Relaxed point defects in CuIn2AsS2 (I-4m2)

Each is one defect in a periodic cell, named by the atoms that it adds and removes. Nearby atoms may have rearranged, and its site needn't be the most stable one. Unless it was free, the lattice is the bulk crystal's, which may come from another functional.

One Cu vacancy (As9Cu8In18S18), relaxed in r2SCAN:
53
Lattice="6.1477 6.1477 8.4077 6.1477 -6.1477 8.4077 24.5907 0 16.8155" pbc="T T T"
As 4.075 -2.073 4.204
As 4.075 2.073 4.204
In 8.199 0 5.766
S 6.148 0 7.246
S 6.148 -4.036 7.305
S 10.253 0 7.252
S 6.148 4.036 7.305
Cu 6.148 -2.015 8.382
Cu 10.25 -2.045 8.408
Cu 6.148 2.015 8.382
Cu 10.25 2.045 8.408
S 8.203 -2.036 9.551
S 8.203 2.036 9.551
In 8.206 -4.142 10.968
In 8.216 0 11.039
In 8.206 4.142 10.968
In 12.295 0 11.056
As 14.368 -4.075 12.612
As 18.443 0 12.612
As 14.368 4.075 12.612
As 10.249 0 12.656
As 14.342 0 12.656
In 18.443 -2.068 14.184
In 18.443 2.068 14.184
In 14.301 -2.059 14.255
In 14.301 2.059 14.255
S 16.407 -2.055 15.672
S 20.479 -2.055 15.672
S 16.407 2.055 15.672
S 20.479 2.055 15.672
Cu 20.488 -4.102 16.815
Cu 16.428 0 16.841
Cu 20.458 0 16.841
Cu 20.488 4.102 16.815
S 14.407 0 17.919
S 22.479 0 17.919
S 18.443 -4.105 17.971
S 18.443 0 17.977
S 18.443 4.105 17.971
In 22.532 -2.005 19.376
In 22.532 2.005 19.376
In 18.443 -2.051 19.457
In 18.443 2.051 19.457
As 24.591 -2.047 20.975
As 24.591 2.047 20.975
In 24.591 0 22.575
In 28.687 0 22.582
In 28.733 -4.089 22.663
In 28.733 4.089 22.663
S 26.633 0 24.068
S 28.683 -2.036 26.366
S 28.683 2.036 26.366
In 28.67 0 27.854
